Relaxed structures from a DFT study of AlFI2 adsorbed on Al/Rh-terminated RhAl(110)

They can include metastable forms and reference structures, such as a clean host or a free molecule. Learned potentials proposed many of the starting structures, and made any amorphous part.

A slab (Al33FI2Rh32), relaxed in rev-vdW-DF2 with the first 32 atoms held:
68
Lattice="10.3569 0 0 -3.4523 9.7646 0 0 0 22.5" pbc="T T F"
Rh 0.863 1.221 6
Al 3.452 1.221 6
Rh 6.042 1.221 6
Al 8.631 1.221 6
Al 0 3.662 6
Rh 2.589 3.662 6
Al 5.178 3.662 6
Rh 7.768 3.662 6
Rh -0.863 6.103 6
Al 1.726 6.103 6
Rh 4.315 6.103 6
Al 6.905 6.103 6
Al -1.726 8.544 6
Rh 0.863 8.544 6
Al 3.452 8.544 6
Rh 6.042 8.544 6
Al 0 0 8.114
Rh 2.589 0 8.114
Al 5.178 0 8.114
Rh 7.768 0 8.114
Rh -0.863 2.441 8.114
Al 1.726 2.441 8.114
Rh 4.315 2.441 8.114
Al 6.905 2.441 8.114
Al -1.726 4.882 8.114
Rh 0.863 4.882 8.114
Al 3.452 4.882 8.114
Rh 6.042 4.882 8.114
Rh -2.589 7.324 8.114
Al 0 7.324 8.114
Rh 2.589 7.324 8.114
Al 5.179 7.324 8.114
Rh 0.877 1.208 10.184
Al 3.452 1.221 10.241
Rh 6.011 1.236 10.213
Al 8.631 1.22 10.226
Rh 2.616 3.641 10.204
Al 0.001 3.661 10.23
Rh 7.743 3.686 10.213
Rh -0.883 6.115 10.192
Al 1.725 6.104 10.222
Rh 4.344 6.085 10.203
Al 6.904 6.103 10.24
Al 3.453 8.544 10.23
Rh 6.059 8.535 10.184
Rh 0.846 8.559 10.191
Al 5.179 3.661 10.299
Al -1.729 8.546 10.275
Rh 7.775 0.003 12.229
Rh 9.494 2.432 12.23
Rh 0.852 4.903 12.224
Rh 2.567 7.327 12.223
Rh 2.589 0.089 12.292
Rh 7.683 7.293 12.292
Al 10.34 0.011 12.423
Al 6.961 2.401 12.392
Al 1.658 2.497 12.4
Rh 4.319 2.472 12.406
Al -1.652 4.838 12.437
Al 3.381 4.934 12.389
Rh 6.014 4.868 12.403
Al -0.001 7.324 12.38
Al 5.103 7.369 12.401
Al 1.792 9.71 12.437
Al 5.113 3.711 14.331
I 3.612 0.705 14.759
I 7.45 6.125 14.76
F 5.096 3.723 15.99

A slab (Al33FI2Rh32), relaxed in rev-vdW-DF2 with the first 32 atoms held:
68
Lattice="10.3569 0 0 -3.4523 9.7646 0 0 0 22.5" pbc="T T F"
Rh 0.863 1.221 6
Al 3.452 1.221 6
Rh 6.042 1.221 6
Al 8.631 1.221 6
Al 0 3.662 6
Rh 2.589 3.662 6
Al 5.178 3.662 6
Rh 7.768 3.662 6
Rh -0.863 6.103 6
Al 1.726 6.103 6
Rh 4.315 6.103 6
Al 6.905 6.103 6
Al -1.726 8.544 6
Rh 0.863 8.544 6
Al 3.452 8.544 6
Rh 6.042 8.544 6
Al 0 0 8.114
Rh 2.589 0 8.114
Al 5.178 0 8.114
Rh 7.768 0 8.114
Rh -0.863 2.441 8.114
Al 1.726 2.441 8.114
Rh 4.315 2.441 8.114
Al 6.905 2.441 8.114
Al -1.726 4.882 8.114
Rh 0.863 4.882 8.114
Al 3.452 4.882 8.114
Rh 6.042 4.882 8.114
Rh -2.589 7.324 8.114
Al 0 7.324 8.114
Rh 2.589 7.324 8.114
Al 5.179 7.324 8.114
Rh 0.885 1.199 10.205
Al 3.437 1.203 10.244
Rh 6.025 1.232 10.179
Al 8.63 1.217 10.241
Al -0.003 3.663 10.237
Rh 2.589 3.661 10.169
Al 5.19 3.682 10.244
Rh 7.75 3.673 10.203
Rh -0.877 6.113 10.179
Al 1.725 6.105 10.237
Rh 4.344 6.09 10.205
Al 3.455 8.546 10.241
Rh 6.049 8.539 10.19
Rh 0.846 8.557 10.203
Al 6.906 6.105 10.274
Al -1.727 8.543 10.274
Rh 7.767 0.001 12.248
Rh 9.485 2.445 12.231
Rh 0.84 4.899 12.238
Rh 2.583 7.331 12.231
Rh 4.298 2.457 12.251
Rh 7.765 7.326 12.274
Rh 2.588 0.037 12.362
Al 5.215 0.008 12.432
Al 10.339 0.018 12.438
Al 6.909 2.405 12.431
Al 1.696 2.49 12.405
Al -1.722 4.869 12.404
Al 3.396 4.895 12.404
Rh 6.009 4.874 12.361
Al 0.014 7.325 12.405
Al 5.155 7.336 12.437
Al 4.041 2.66 14.615
I 3.197 0.01 15.099
I 6.249 4.333 15.104
F 3.05 3.352 15.771

A slab (Al33FI2Rh32), relaxed in rev-vdW-DF2 with the first 32 atoms held:
68
Lattice="10.3569 0 0 -3.4523 9.7646 0 0 0 22.5" pbc="T T F"
Rh 0.863 1.221 6
Al 3.452 1.221 6
Rh 6.042 1.221 6
Al 8.631 1.221 6
Al 0 3.662 6
Rh 2.589 3.662 6
Al 5.178 3.662 6
Rh 7.768 3.662 6
Rh -0.863 6.103 6
Al 1.726 6.103 6
Rh 4.315 6.103 6
Al 6.905 6.103 6
Al -1.726 8.544 6
Rh 0.863 8.544 6
Al 3.452 8.544 6
Rh 6.042 8.544 6
Al 0 0 8.114
Rh 2.589 0 8.114
Al 5.178 0 8.114
Rh 7.768 0 8.114
Rh -0.863 2.441 8.114
Al 1.726 2.441 8.114
Rh 4.315 2.441 8.114
Al 6.905 2.441 8.114
Al -1.726 4.882 8.114
Rh 0.863 4.882 8.114
Al 3.452 4.882 8.114
Rh 6.042 4.882 8.114
Rh -2.589 7.324 8.114
Al 0 7.324 8.114
Rh 2.589 7.324 8.114
Al 5.179 7.324 8.114
Rh 0.879 1.207 10.181
Al 3.453 1.22 10.241
Rh 6.009 1.236 10.211
Al 8.631 1.22 10.223
Rh 2.612 3.643 10.203
Al 0 3.662 10.231
Rh 7.744 3.68 10.203
Rh -0.879 6.117 10.181
Al 1.725 6.104 10.223
Rh 4.348 6.087 10.211
Al 6.904 6.103 10.241
Al 3.452 8.544 10.229
Rh 6.058 8.53 10.195
Rh 0.847 8.558 10.195
Al 5.179 3.662 10.296
Al -1.726 8.544 10.277
Rh 7.785 0.005 12.222
Rh -0.855 2.429 12.23
Rh 0.854 4.895 12.23
Rh 2.571 7.319 12.222
Rh 2.575 0.1 12.294
Rh 7.781 7.225 12.293
Al 10.347 0.003 12.4
Al 6.969 2.398 12.392
Al 1.665 2.497 12.408
Rh 4.32 2.475 12.395
Al -1.665 4.827 12.407
Rh 6.037 4.849 12.399
Al 3.387 4.925 12.391
Al 0.01 7.321 12.4
Al 5.105 7.383 12.431
Al 1.799 9.705 12.433
Al 5.177 3.66 14.326
I 3.642 0.645 14.757
I 6.715 6.676 14.755
F 5.173 3.664 15.985
